Relaxed structures from a DFT study of SiH3N(CH3)2 adsorbed on Si-terminated IrSi(011) (axes b < a < c) precovered with 3.8 PF3 per nm²

They can include metastable forms and reference structures, such as a clean host or a free molecule. Learned potentials proposed many of the starting structures, and made any amorphous part.

A slab (F18Ir48P6Si48), relaxed in rev-vdW-DF2 with the first 48 atoms held:
120
Lattice="13.176 0 0 -5.5698 11.9409 0 0 0 25" pbc="T T F"
Si 6.923 2.416 6
Si -0.296 2.818 6
Si 2.237 5.401 6
Si 8.194 5.803 6
Si -2.449 8.386 6
Si 3.507 8.788 6
Si 6.04 11.371 6
Si -1.179 11.774 6
Ir 0.398 0.6 6.788
Ir 4.62 2.107 6.788
Ir 8.888 3.585 6.788
Ir -0.066 5.092 6.788
Ir 4.201 6.571 6.788
Ir 8.423 8.078 6.788
Ir -0.485 9.556 6.788
Ir 3.737 11.063 6.788
Ir 6.696 0.194 7.05
Ir 10.963 1.672 7.05
Ir 2.009 3.179 7.05
Ir 6.277 4.657 7.05
Ir -2.677 6.164 7.05
Ir 1.59 7.643 7.05
Ir 5.812 9.15 7.05
Ir -3.096 10.628 7.05
Si 2.703 0.961 7.837
Si 8.66 1.364 7.837
Si 11.193 3.947 7.837
Si 3.973 4.349 7.837
Si 6.506 6.932 7.837
Si -0.713 7.334 7.837
Si 1.82 9.917 7.837
Si 7.777 10.319 7.837
Si 12.434 0.724 8.916
Si 5.215 1.126 8.916
Si 7.747 3.709 8.916
Si 0.528 4.111 8.916
Si 3.061 6.694 8.916
Si 9.018 7.096 8.916
Si -1.625 9.68 8.916
Si 4.331 10.082 8.916
Ir 10.131 0.415 9.704
Ir 1.222 1.894 9.704
Ir 5.444 3.401 9.704
Ir 9.712 4.879 9.704
Ir 0.758 6.386 9.704
Ir 5.025 7.864 9.704
Ir -3.929 9.371 9.704
Ir 0.339 10.849 9.704
Ir 3.302 0.001 9.892
Ir 7.539 1.51 9.914
Ir -1.382 2.986 9.907
Ir 2.85 4.497 9.913
Ir 7.112 5.966 9.909
Ir -1.841 7.464 9.908
Ir 2.421 8.956 9.912
Ir 6.649 10.45 9.897
Si 3.526 2.275 10.71
Si 4.832 5.641 10.725
Si 9.474 2.681 10.789
Si -1.153 5.234 10.78
Si 7.348 8.216 10.778
Si 0.091 8.634 10.76
Si 2.679 11.201 10.769
Si -4.612 11.645 10.766
Si 3.877 8.148 11.842
Si -0.788 11.075 11.831
Si 5.306 11.432 11.849
Si 0.072 2.149 11.869
Si 6.2 2.507 11.856
Si 8.582 5.128 11.883
Si 1.415 5.464 11.866
Si -3.204 8.411 11.855
Ir 6.904 0.267 12.509
Ir 10.959 1.88 12.536
Ir 1.563 7.846 12.523
Ir 5.994 9.24 12.526
Ir -3.11 10.811 12.466
Ir 2.161 3.257 12.554
Ir 6.315 4.844 12.595
Ir -2.496 6.234 12.558
Ir 4.225 1.316 12.756
Ir 3.661 5.857 12.762
Ir 8.332 2.842 13.241
Ir -0.466 4.319 13.204
Ir 8.009 7.28 13.187
Ir -1.032 8.881 13.199
Ir 3.325 10.229 13.226
Ir 7.462 11.846 13.178
Si 8.224 9.612 13.336
Si 9.145 0.619 13.371
Si 1.928 1.05 13.354
Si 4.413 3.619 13.355
Si -0.281 6.659 13.428
Si 5.618 7.033 13.354
Si 0.986 10.047 13.352
Si 10.36 4.043 13.454
P -1.677 9.406 15.237
P 7.616 2.593 15.324
P 0.217 3.978 15.267
P 8.246 6.811 15.329
P 3.43 9.479 15.31
P 6.943 11.83 15.326
F -1.304 10.853 15.744
F 1.377 4.914 15.784
F 4.504 8.439 15.825
F -3.162 9.383 15.793
F 7.438 1.135 15.922
F 0.786 2.623 15.853
F 6.242 3.162 15.855
F 2.169 8.741 15.925
F 11.589 0.99 15.986
F 7.459 5.614 15.994
F 9.656 6.513 15.977
F 6.251 10.568 15.979
F 7.772 7.921 16.346
F -5.03 11.917 16.345
F -0.813 4.272 16.43
F -1.022 8.6 16.426
F 3.587 10.556 16.448
F 8.554 3.147 16.463

A slab (F18Ir48P6Si48), relaxed in rev-vdW-DF2 with the first 48 atoms held:
120
Lattice="13.176 0 0 -5.5698 11.9409 0 0 0 25" pbc="T T F"
Si 6.923 2.416 6
Si -0.296 2.818 6
Si 2.237 5.401 6
Si 8.194 5.803 6
Si -2.449 8.386 6
Si 3.507 8.788 6
Si 6.04 11.371 6
Si -1.179 11.774 6
Ir 0.398 0.6 6.788
Ir 4.62 2.107 6.788
Ir 8.888 3.585 6.788
Ir -0.066 5.092 6.788
Ir 4.201 6.571 6.788
Ir 8.423 8.078 6.788
Ir -0.485 9.556 6.788
Ir 3.737 11.063 6.788
Ir 6.696 0.194 7.05
Ir 10.963 1.672 7.05
Ir 2.009 3.179 7.05
Ir 6.277 4.657 7.05
Ir -2.677 6.164 7.05
Ir 1.59 7.643 7.05
Ir 5.812 9.15 7.05
Ir -3.096 10.628 7.05
Si 2.703 0.961 7.837
Si 8.66 1.364 7.837
Si 11.193 3.947 7.837
Si 3.973 4.349 7.837
Si 6.506 6.932 7.837
Si -0.713 7.334 7.837
Si 1.82 9.917 7.837
Si 7.777 10.319 7.837
Si 12.434 0.724 8.916
Si 5.215 1.126 8.916
Si 7.747 3.709 8.916
Si 0.528 4.111 8.916
Si 3.061 6.694 8.916
Si 9.018 7.096 8.916
Si -1.625 9.68 8.916
Si 4.331 10.082 8.916
Ir 10.131 0.415 9.704
Ir 1.222 1.894 9.704
Ir 5.444 3.401 9.704
Ir 9.712 4.879 9.704
Ir 0.758 6.386 9.704
Ir 5.025 7.864 9.704
Ir -3.929 9.371 9.704
Ir 0.339 10.849 9.704
Ir 3.313 0.006 9.913
Ir 7.534 1.502 9.912
Ir -1.377 2.993 9.914
Ir 2.843 4.49 9.909
Ir 7.102 5.966 9.898
Ir -1.838 7.473 9.907
Ir 2.415 8.95 9.908
Ir 6.653 10.456 9.892
Si 3.511 2.287 10.725
Si -4.557 11.62 10.711
Si 9.461 2.685 10.77
Si -1.134 5.242 10.79
Si 4.781 5.655 10.779
Si 7.374 8.206 10.766
Si 0.104 8.631 10.781
Si 2.658 11.196 10.761
Si 6.188 2.482 11.843
Si 8.56 5.165 11.85
Si 5.243 11.432 11.831
Si 0.094 2.203 11.856
Si 1.462 5.469 11.884
Si 3.85 8.117 11.855
Si -3.209 8.439 11.869
Si -0.773 11.058 11.866
Ir 6.892 0.257 12.525
Ir 10.943 1.894 12.511
Ir 6.283 4.862 12.528
Ir -2.486 6.25 12.537
Ir 5.985 9.216 12.467
Ir 2.163 3.294 12.596
Ir 1.578 7.838 12.559
Ir -3.089 10.8 12.555
Ir 4.203 1.318 12.762
Ir 7.456 11.85 12.757
Ir 8.307 2.861 13.227
Ir -0.504 4.276 13.242
Ir 3.656 5.86 13.187
Ir 8.025 7.294 13.178
Ir -1.016 8.868 13.204
Ir 3.358 10.284 13.199
Si 5.678 7.041 13.337
Si 9.131 0.665 13.352
Si 1.857 1.054 13.355
Si 4.442 3.589 13.354
Si 10.314 4.073 13.372
Si 8.185 9.656 13.355
Si 1.026 10.025 13.428
Si -0.272 6.622 13.455
P 4.107 9.924 15.237
P 7.583 2.639 15.31
P -0.425 3.524 15.325
P 3.133 5.879 15.33
P 8.234 6.82 15.326
P -1.613 9.346 15.268
F 5.26 10.874 15.744
F 6.189 3.177 15.828
F 4.714 8.569 15.794
F -1.251 10.793 15.783
F 7.442 1.184 15.923
F 0.674 2.521 15.856
F 11.507 2.744 15.923
F -3.082 9.294 15.854
F 2.379 4.662 15.997
F 7.391 5.656 15.981
F 9.625 6.457 15.985
F 2.27 7.034 15.977
F 4.34 5.918 16.345
F 7.799 7.946 16.345
F 8.495 3.231 16.449
F -0.913 8.536 16.43
F 3.099 10.177 16.427
F -0.319 4.609 16.463

A slab (F18Ir48P6Si48), relaxed in rev-vdW-DF2 with the first 48 atoms held:
120
Lattice="13.176 0 0 -5.5698 11.9409 0 0 0 25" pbc="T T F"
Si 6.923 2.416 6
Si -0.296 2.818 6
Si 2.237 5.401 6
Si 8.194 5.803 6
Si -2.449 8.386 6
Si 3.507 8.788 6
Si 6.04 11.371 6
Si -1.179 11.774 6
Ir 0.398 0.6 6.788
Ir 4.62 2.107 6.788
Ir 8.888 3.585 6.788
Ir -0.066 5.092 6.788
Ir 4.201 6.571 6.788
Ir 8.423 8.078 6.788
Ir -0.485 9.556 6.788
Ir 3.737 11.063 6.788
Ir 6.696 0.194 7.05
Ir 10.963 1.672 7.05
Ir 2.009 3.179 7.05
Ir 6.277 4.657 7.05
Ir -2.677 6.164 7.05
Ir 1.59 7.643 7.05
Ir 5.812 9.15 7.05
Ir -3.096 10.628 7.05
Si 2.703 0.961 7.837
Si 8.66 1.364 7.837
Si 11.193 3.947 7.837
Si 3.973 4.349 7.837
Si 6.506 6.932 7.837
Si -0.713 7.334 7.837
Si 1.82 9.917 7.837
Si 7.777 10.319 7.837
Si 12.434 0.724 8.916
Si 5.215 1.126 8.916
Si 7.747 3.709 8.916
Si 0.528 4.111 8.916
Si 3.061 6.694 8.916
Si 9.018 7.096 8.916
Si -1.625 9.68 8.916
Si 4.331 10.082 8.916
Ir 10.131 0.415 9.704
Ir 1.222 1.894 9.704
Ir 5.444 3.401 9.704
Ir 9.712 4.879 9.704
Ir 0.758 6.386 9.704
Ir 5.025 7.864 9.704
Ir -3.929 9.371 9.704
Ir 0.339 10.849 9.704
Ir 7.536 1.504 9.898
Ir -1.381 2.983 9.916
Ir 2.845 4.484 9.898
Ir 7.117 5.978 9.916
Ir -1.846 7.463 9.905
Ir 2.418 8.958 9.905
Ir 6.648 10.457 9.901
Ir -2.273 11.938 9.901
Si 9.51 2.653 10.73
Si 4.807 5.649 10.696
Si 3.551 2.242 10.763
Si -1.166 5.239 10.781
Si 7.355 8.229 10.785
Si 0.075 8.649 10.759
Si 2.688 11.202 10.773
Si -4.598 11.629 10.78
Si 1.402 5.441 11.844
Si 3.873 8.182 11.829
Si -0.829 11.121 11.847
Si 0.066 2.144 11.878
Si 6.109 2.474 11.854
Si 8.587 5.165 11.861
Si -3.217 8.428 11.861
Si 5.271 11.437 11.875
Ir 6.888 0.26 12.489
Ir 2.184 3.242 12.504
Ir 6.274 4.833 12.525
Ir 1.555 7.841 12.49
Ir 6.009 9.249 12.53
Ir -3.109 10.816 12.522
Ir 10.979 1.841 12.6
Ir -2.498 6.255 12.571
Ir 3.636 5.88 12.741
Ir 8.351 2.876 12.777
Ir 4.239 1.328 13.157
Ir -0.475 4.305 13.185
Ir 7.981 7.242 13.216
Ir -1.044 8.866 13.205
Ir 3.321 10.23 13.203
Ir 7.471 11.836 13.208
Si 5.6 7.039 13.302
Si 0.976 10.034 13.326
Si 9.08 0.668 13.418
Si 1.9 1.06 13.387
Si 4.381 3.705 13.384
Si 10.316 4.038 13.402
Si -0.268 6.644 13.388
Si 8.23 9.585 13.398
P 4.915 1.004 15.232
P 0.223 3.975 15.247
P 8.019 6.513 15.312
P -1.649 8.896 15.325
P 3.438 9.461 15.285
P 6.947 11.852 15.349
F 6.081 1.936 15.747
F 0.835 2.633 15.825
F 1.361 4.939 15.766
F 4.592 8.503 15.793
F -0.084 11.586 15.819
F 9.097 5.499 15.864
F 6.755 5.763 15.904
F 2.248 8.603 15.874
F -2.581 10.016 15.934
F 11.637 1.051 15.999
F -2.381 7.647 15.957
F 6.218 10.624 16.022
F 3.892 1.301 16.401
F -0.808 4.236 16.416
F 8.126 7.607 16.442
F -0.495 8.98 16.394
F 3.501 10.528 16.444
F -5.016 11.914 16.357

A slab (C2F18H9Ir48NP6Si49), relaxed in rev-vdW-DF2 with the first 48 atoms held:
133
Lattice="13.176 0 0 -5.5698 11.9409 0 0 0 27.5" pbc="T T F"
Si 6.923 2.416 6
Si -0.296 2.818 6
Si 2.237 5.401 6
Si 8.194 5.803 6
Si -2.449 8.386 6
Si 3.507 8.788 6
Si 6.04 11.371 6
Si -1.179 11.774 6
Ir 0.398 0.6 6.788
Ir 4.62 2.107 6.788
Ir 8.888 3.585 6.788
Ir -0.066 5.092 6.788
Ir 4.201 6.571 6.788
Ir 8.423 8.078 6.788
Ir -0.485 9.556 6.788
Ir 3.737 11.063 6.788
Ir 6.696 0.194 7.05
Ir 10.963 1.672 7.05
Ir 2.009 3.179 7.05
Ir 6.277 4.657 7.05
Ir -2.677 6.164 7.05
Ir 1.59 7.643 7.05
Ir 5.812 9.15 7.05
Ir -3.096 10.628 7.05
Si 2.703 0.961 7.837
Si 8.66 1.364 7.837
Si 11.193 3.947 7.837
Si 3.973 4.349 7.837
Si 6.506 6.932 7.837
Si -0.713 7.334 7.837
Si 1.82 9.917 7.837
Si 7.777 10.319 7.837
Si 12.434 0.724 8.916
Si 5.215 1.126 8.916
Si 7.747 3.709 8.916
Si 0.528 4.111 8.916
Si 3.061 6.694 8.916
Si 9.018 7.096 8.916
Si -1.625 9.68 8.916
Si 4.331 10.082 8.916
Ir 10.131 0.415 9.704
Ir 1.222 1.894 9.704
Ir 5.444 3.401 9.704
Ir 9.712 4.879 9.704
Ir 0.758 6.386 9.704
Ir 5.025 7.864 9.704
Ir -3.929 9.371 9.704
Ir 0.339 10.849 9.704
Ir 3.31 0 9.929
Ir 7.528 1.503 9.883
Ir -1.379 2.983 9.899
Ir 2.85 4.474 9.919
Ir 7.107 5.964 9.903
Ir -1.845 7.482 9.905
Ir 2.411 8.947 9.892
Ir 6.66 10.461 9.9
Si -1.178 5.268 10.687
Si 2.665 11.195 10.74
Si -4.521 11.597 10.739
Si 3.524 2.242 10.817
Si 9.441 2.691 10.75
Si 4.788 5.647 10.765
Si 7.386 8.205 10.775
Si 0.078 8.659 10.791
Si 1.537 5.435 11.825
Si 3.856 8.128 11.834
Si 5.222 11.4 11.831
Si 0.146 2.095 11.853
Si 6.123 2.464 11.862
Si 8.554 5.156 11.867
Si -3.203 8.497 11.897
Si -0.841 11.103 11.89
Ir 6.881 0.268 12.436
Ir 10.931 1.859 12.472
Ir 6.244 4.851 12.528
Ir -2.53 6.275 12.55
Ir 1.592 7.828 12.493
Ir 5.978 9.203 12.471
Ir 2.191 3.232 12.596
Ir -0.476 4.29 12.723
Ir -3.098 10.824 12.672
Ir 7.439 11.822 12.729
Ir 8.33 2.894 13.131
Ir 3.63 5.855 13.218
Ir 8.002 7.293 13.193
Ir -1.007 8.843 13.234
Ir 3.35 10.274 13.205
Si 9.096 0.666 13.327
Ir 4.168 1.275 13.253
Si 10.402 4.052 13.312
Si -0.251 6.561 13.271
Si 5.649 7.038 13.334
Si 4.412 3.622 13.436
Si 8.182 9.645 13.37
Si 1.024 10.003 13.359
Si 1.736 1.095 13.696
H 12.26 1.598 14.862
P 4.813 0.553 15.209
H -0.037 3.117 15.197
P 2.779 6.062 15.228
P 7.953 2.955 15.307
P 4.061 9.954 15.259
P 8.027 7.034 15.391
P -1.377 8.565 15.398
F 0.523 11.611 15.541
N 1.051 1.323 15.648
C -0.236 2.1 15.567
H 7.532 11.462 15.611
F 1.476 5.266 15.679
F 2.32 7.455 15.822
F 4.763 8.647 15.834
F 5.167 10.976 15.773
F 6.699 3.621 15.992
F -1.296 7.1 16.014
H 3.01 3.116 16.067
F 6.876 6.242 16.142
F -2.696 9.017 16.15
F -1.759 11.589 16.058
F 7.979 1.621 16.174
F 9.06 3.711 16.163
F 9.238 6.457 16.22
F 7.842 8.382 16.219
H -3.978 11.273 16.244
C -4.859 11.92 16.228
F 5.09 1.612 16.353
F -0.34 9.202 16.407
F 3.694 5.644 16.453
F 3.056 10.172 16.46
H -0.703 2.148 16.562
Si 2.098 2.259 16.847
H 0.32 0.105 17.251
H 2.791 1.264 17.695
H 1.153 3.058 17.669

A slab (C2F18H9Ir48NP6Si49), relaxed in rev-vdW-DF2 with the first 48 atoms held:
133
Lattice="13.176 0 0 -5.5698 11.9409 0 0 0 27.5" pbc="T T F"
Si 6.923 2.416 6
Si -0.296 2.818 6
Si 2.237 5.401 6
Si 8.194 5.803 6
Si -2.449 8.386 6
Si 3.507 8.788 6
Si 6.04 11.371 6
Si -1.179 11.774 6
Ir 0.398 0.6 6.788
Ir 4.62 2.107 6.788
Ir 8.888 3.585 6.788
Ir -0.066 5.092 6.788
Ir 4.201 6.571 6.788
Ir 8.423 8.078 6.788
Ir -0.485 9.556 6.788
Ir 3.737 11.063 6.788
Ir 6.696 0.194 7.05
Ir 10.963 1.672 7.05
Ir 2.009 3.179 7.05
Ir 6.277 4.657 7.05
Ir -2.677 6.164 7.05
Ir 1.59 7.643 7.05
Ir 5.812 9.15 7.05
Ir -3.096 10.628 7.05
Si 2.703 0.961 7.837
Si 8.66 1.364 7.837
Si 11.193 3.947 7.837
Si 3.973 4.349 7.837
Si 6.506 6.932 7.837
Si -0.713 7.334 7.837
Si 1.82 9.917 7.837
Si 7.777 10.319 7.837
Si 12.434 0.724 8.916
Si 5.215 1.126 8.916
Si 7.747 3.709 8.916
Si 0.528 4.111 8.916
Si 3.061 6.694 8.916
Si 9.018 7.096 8.916
Si -1.625 9.68 8.916
Si 4.331 10.082 8.916
Ir 10.131 0.415 9.704
Ir 1.222 1.894 9.704
Ir 5.444 3.401 9.704
Ir 9.712 4.879 9.704
Ir 0.758 6.386 9.704
Ir 5.025 7.864 9.704
Ir -3.929 9.371 9.704
Ir 0.339 10.849 9.704
Ir 7.531 1.5 9.903
Ir -1.387 2.979 9.903
Ir 2.847 4.481 9.896
Ir 7.117 5.976 9.906
Ir -1.839 7.473 9.908
Ir 2.425 8.961 9.91
Ir 6.643 10.455 9.908
Ir -2.273 11.936 9.898
Si 4.822 5.643 10.684
Si 7.313 8.255 10.72
Si 3.575 2.23 10.78
Si 9.468 2.662 10.764
Si -1.142 5.222 10.752
Si 0.082 8.657 10.761
Si 2.669 11.209 10.78
Si -4.594 11.623 10.781
Si 1.413 5.423 11.829
Si -3.198 8.443 11.836
Si -0.827 11.123 11.847
Si 0.05 2.127 11.857
Si 6.114 2.45 11.89
Si 8.563 5.07 11.854
Si 3.887 8.161 11.854
Si 5.277 11.415 11.875
Ir 6.878 0.262 12.521
Ir 10.944 1.847 12.523
Ir 2.179 3.22 12.468
Ir 6.254 4.802 12.515
Ir -2.505 6.213 12.495
Ir 1.554 7.842 12.488
Ir -3.1 10.82 12.526
Ir 5.954 9.242 12.596
Ir 3.624 5.855 12.698
Ir 7.991 7.272 12.751
Ir 4.216 1.315 13.19
Ir 8.34 2.865 13.175
Ir -0.475 4.288 13.185
Ir -1.078 8.812 13.226
Ir 3.291 10.228 13.239
Ir 7.454 11.811 13.199
Si -0.265 6.614 13.321
Si 5.639 6.986 13.338
Si 9.103 0.627 13.417
Si 1.865 1.064 13.351
Si 10.369 4.039 13.368
Si 8.237 9.537 13.353
Si 0.933 10.02 13.355
Si 4.359 3.704 13.504
H 4.329 3.975 15.237
P 4.404 0.717 15.307
P 7.878 3.207 15.283
P -0.021 3.912 15.297
P -1.791 8.553 15.306
P 3.377 9.525 15.329
P 6.929 11.8 15.337
F 8.066 4.677 15.846
F -3.21 9.024 15.831
F 5.754 0.185 15.946
F 0.869 2.73 15.881
H 3.07 5.909 15.9
F -1.872 7.088 15.921
F 4.455 8.505 15.887
F -2.112 11.536 15.902
F 11.532 0.93 15.985
F 6.485 2.92 15.996
F 0.747 5.083 16.049
H 5.599 5.857 15.988
F 2.123 8.789 15.973
F 6.294 10.521 16.021
F -1.206 3.785 16.341
Si 4.305 5.194 16.29
F 0.518 0.022 16.361
F 4.072 1.793 16.43
F 8.778 2.482 16.368
F 3.531 10.63 16.447
F -0.91 9.172 16.458
N 4.258 4.666 17.904
H 2.149 4.614 18.001
H 6.358 4.673 18.132
H 2.955 3.146 18.622
C 3.021 4.246 18.555
C 5.464 4.277 18.629
H 5.558 3.179 18.698
H 2.981 4.658 19.577
H 5.427 4.686 19.652

A slab (C2F18H9Ir48NP6Si49), relaxed in rev-vdW-DF2 with the first 48 atoms held:
133
Lattice="13.176 0 0 -5.5698 11.9409 0 0 0 27.5" pbc="T T F"
Si 6.923 2.416 6
Si -0.296 2.818 6
Si 2.237 5.401 6
Si 8.194 5.803 6
Si -2.449 8.386 6
Si 3.507 8.788 6
Si 6.04 11.371 6
Si -1.179 11.774 6
Ir 0.398 0.6 6.788
Ir 4.62 2.107 6.788
Ir 8.888 3.585 6.788
Ir -0.066 5.092 6.788
Ir 4.201 6.571 6.788
Ir 8.423 8.078 6.788
Ir -0.485 9.556 6.788
Ir 3.737 11.063 6.788
Ir 6.696 0.194 7.05
Ir 10.963 1.672 7.05
Ir 2.009 3.179 7.05
Ir 6.277 4.657 7.05
Ir -2.677 6.164 7.05
Ir 1.59 7.643 7.05
Ir 5.812 9.15 7.05
Ir -3.096 10.628 7.05
Si 2.703 0.961 7.837
Si 8.66 1.364 7.837
Si 11.193 3.947 7.837
Si 3.973 4.349 7.837
Si 6.506 6.932 7.837
Si -0.713 7.334 7.837
Si 1.82 9.917 7.837
Si 7.777 10.319 7.837
Si 12.434 0.724 8.916
Si 5.215 1.126 8.916
Si 7.747 3.709 8.916
Si 0.528 4.111 8.916
Si 3.061 6.694 8.916
Si 9.018 7.096 8.916
Si -1.625 9.68 8.916
Si 4.331 10.082 8.916
Ir 10.131 0.415 9.704
Ir 1.222 1.894 9.704
Ir 5.444 3.401 9.704
Ir 9.712 4.879 9.704
Ir 0.758 6.386 9.704
Ir 5.025 7.864 9.704
Ir -3.929 9.371 9.704
Ir 0.339 10.849 9.704
Ir 3.318 0.015 9.943
Ir -1.38 2.982 9.904
Ir 2.848 4.486 9.904
Ir 7.101 5.959 9.911
Ir -1.846 7.479 9.896
Ir 2.408 8.95 9.895
Ir 6.658 10.462 9.901
Ir 7.519 1.47 9.95
Si 3.538 2.279 10.711
Si -1.174 5.269 10.681
Si -4.524 11.593 10.735
Si 9.431 2.69 10.784
Si 4.798 5.642 10.794
Si 7.378 8.205 10.776
Si 0.082 8.646 10.783
Si 2.656 11.187 10.814
Si 6.2 2.511 11.849
Si 1.545 5.43 11.826
Si 3.863 8.139 11.825
Si -0.818 11.036 11.85
Si 5.214 11.424 11.828
Si 0.134 2.08 11.859
Si 8.555 5.171 11.881
Si -3.211 8.487 11.897
Ir 10.941 1.87 12.489
Ir 2.189 3.211 12.514
Ir -2.518 6.279 12.529
Ir 1.608 7.813 12.481
Ir 5.966 9.221 12.47
Ir 6.271 4.857 12.599
Ir -0.462 4.287 12.715
Ir -3.092 10.814 12.657
Ir 7.438 11.818 12.731
Ir 6.761 0.29 12.758
Ir 4.166 1.296 12.942
Ir 8.37 2.947 13.245
Ir 3.642 5.85 13.209
Ir 8 7.308 13.199
Ir -1.002 8.818 13.223
Ir 3.349 10.336 13.198
Si 10.433 4.071 13.308
Si -0.239 6.547 13.29
Si 5.644 7.057 13.338
Si 9.136 0.715 13.4
Si 4.411 3.6 13.385
Si 8.188 9.651 13.36
Si 1.048 9.911 13.395
Si 1.798 1.052 13.638
P 5.626 0.551 14.761
H -0.73 1.632 15.01
H 0.23 3.12 15.249
P 2.825 6.039 15.241
P 4.117 9.959 15.254
P 8.008 7.094 15.402
P -1.341 8.632 15.405
P 8.326 3.062 15.465
F -1.152 11.693 15.481
N 1.293 1.289 15.59
C 0.033 2.112 15.641
F 5.644 1.88 15.655
F 1.547 5.215 15.718
F 5.262 10.952 15.737
H 7.735 11.45 15.677
F 2.35 7.426 15.834
F 4.818 8.624 15.765
F 1.09 11.751 15.774
H 3.273 3.107 15.87
F 9.652 3.716 16.077
F -1.39 7.189 16.069
H -3.711 11.232 16.1
F 6.768 6.453 16.155
F 7.965 8.473 16.201
F -2.579 9.24 16.185
C -4.58 11.891 16.198
F 9.146 6.416 16.257
F 8.408 1.755 16.362
F 7.307 3.87 16.354
F -0.211 9.203 16.351
F 3.768 5.646 16.453
F 3.179 10.149 16.506
Si 2.529 2.123 16.679
H -0.325 2.176 16.679
H 0.731 0.074 17.262
H 3.386 1.072 17.266
H 1.709 2.781 17.73

A slab (C2F18H9Ir48NP6Si49), relaxed in rev-vdW-DF2 with the first 48 atoms held:
133
Lattice="13.176 0 0 -5.5698 11.9409 0 0 0 27.5" pbc="T T F"
Si 6.923 2.416 6
Si -0.296 2.818 6
Si 2.237 5.401 6
Si 8.194 5.803 6
Si -2.449 8.386 6
Si 3.507 8.788 6
Si 6.04 11.371 6
Si -1.179 11.774 6
Ir 0.398 0.6 6.788
Ir 4.62 2.107 6.788
Ir 8.888 3.585 6.788
Ir -0.066 5.092 6.788
Ir 4.201 6.571 6.788
Ir 8.423 8.078 6.788
Ir -0.485 9.556 6.788
Ir 3.737 11.063 6.788
Ir 6.696 0.194 7.05
Ir 10.963 1.672 7.05
Ir 2.009 3.179 7.05
Ir 6.277 4.657 7.05
Ir -2.677 6.164 7.05
Ir 1.59 7.643 7.05
Ir 5.812 9.15 7.05
Ir -3.096 10.628 7.05
Si 2.703 0.961 7.837
Si 8.66 1.364 7.837
Si 11.193 3.947 7.837
Si 3.973 4.349 7.837
Si 6.506 6.932 7.837
Si -0.713 7.334 7.837
Si 1.82 9.917 7.837
Si 7.777 10.319 7.837
Si 12.434 0.724 8.916
Si 5.215 1.126 8.916
Si 7.747 3.709 8.916
Si 0.528 4.111 8.916
Si 3.061 6.694 8.916
Si 9.018 7.096 8.916
Si -1.625 9.68 8.916
Si 4.331 10.082 8.916
Ir 10.131 0.415 9.704
Ir 1.222 1.894 9.704
Ir 5.444 3.401 9.704
Ir 9.712 4.879 9.704
Ir 0.758 6.386 9.704
Ir 5.025 7.864 9.704
Ir -3.929 9.371 9.704
Ir 0.339 10.849 9.704
Ir 3.301 0 9.893
Ir 7.538 1.508 9.908
Ir -1.379 2.988 9.905
Ir 2.848 4.5 9.914
Ir 7.111 5.972 9.904
Ir -1.842 7.464 9.904
Ir 2.422 8.953 9.912
Ir 6.647 10.445 9.901
Si 3.517 2.278 10.707
Si 4.83 5.642 10.718
Si 9.471 2.679 10.761
Si -1.144 5.236 10.788
Si 7.343 8.217 10.781
Si 0.088 8.63 10.761
Si 2.683 11.198 10.761
Si -4.614 11.643 10.775
Si 3.883 8.132 11.848
Si -3.19 8.425 11.849
Si -0.792 11.07 11.831
Si 0.07 2.132 11.878
Si 6.16 2.493 11.859
Si 8.554 5.148 11.853
Si 1.388 5.445 11.878
Si 5.311 11.407 11.851
Ir 6.911 0.254 12.492
Ir 10.951 1.862 12.505
Ir 2.145 3.243 12.547
Ir -2.508 6.251 12.545
Ir 1.558 7.833 12.516
Ir 5.996 9.214 12.546
Ir -3.113 10.815 12.475
Ir 6.296 4.834 12.553
Ir 4.211 1.309 12.736
Ir 3.635 5.835 12.745
Ir 8.316 2.821 13.176
Ir -0.498 4.314 13.204
Ir 8.005 7.265 13.207
Ir -1.022 8.905 13.237
Ir 3.34 10.216 13.233
Ir 7.454 11.831 13.191
Si 10.329 4.035 13.341
Si 8.232 9.595 13.34
Si 1.007 10.034 13.324
Si 9.144 0.608 13.37
Si 1.914 1.059 13.386
Si 4.391 3.617 13.431
Si -0.303 6.663 13.437
Si 5.61 6.993 13.377
H 4.524 3.563 15.165
P -1.567 9.641 15.247
P 7.613 2.666 15.253
P 8.521 6.697 15.265
P 3.444 9.498 15.319
P 6.939 11.755 15.337
P -0.285 3.911 15.353
F 6.519 1.606 15.697
F 9.149 5.305 15.715
F -0.858 11.004 15.656
F 4.47 8.411 15.847
F -2.991 10.044 15.817
F 11.421 0.755 15.994
F 0.634 2.778 15.982
F 6.952 3.899 16.006
F 2.159 8.842 15.984
F 6.456 10.399 16.006
H 2.607 4.557 16.145
F 9.568 7.571 16.059
F -1.566 3.618 16.241
F 0.265 5.109 16.239
F 0.497 0.101 16.372
F 8.678 2.325 16.372
F 7.379 6.745 16.368
F 3.69 10.585 16.438
Si 4.032 4.361 16.472
H 4.87 5.581 16.506
F -1.083 8.8 16.496
H 2.548 2.213 17.427
H 4.029 1.276 17.774
N 4.256 3.39 17.848
C 3.457 2.182 18.043
H 6.12 2.581 18.482
H 6.017 4.365 18.49
C 5.455 3.441 18.677
H 3.153 2.098 19.1
H 5.169 3.417 19.742
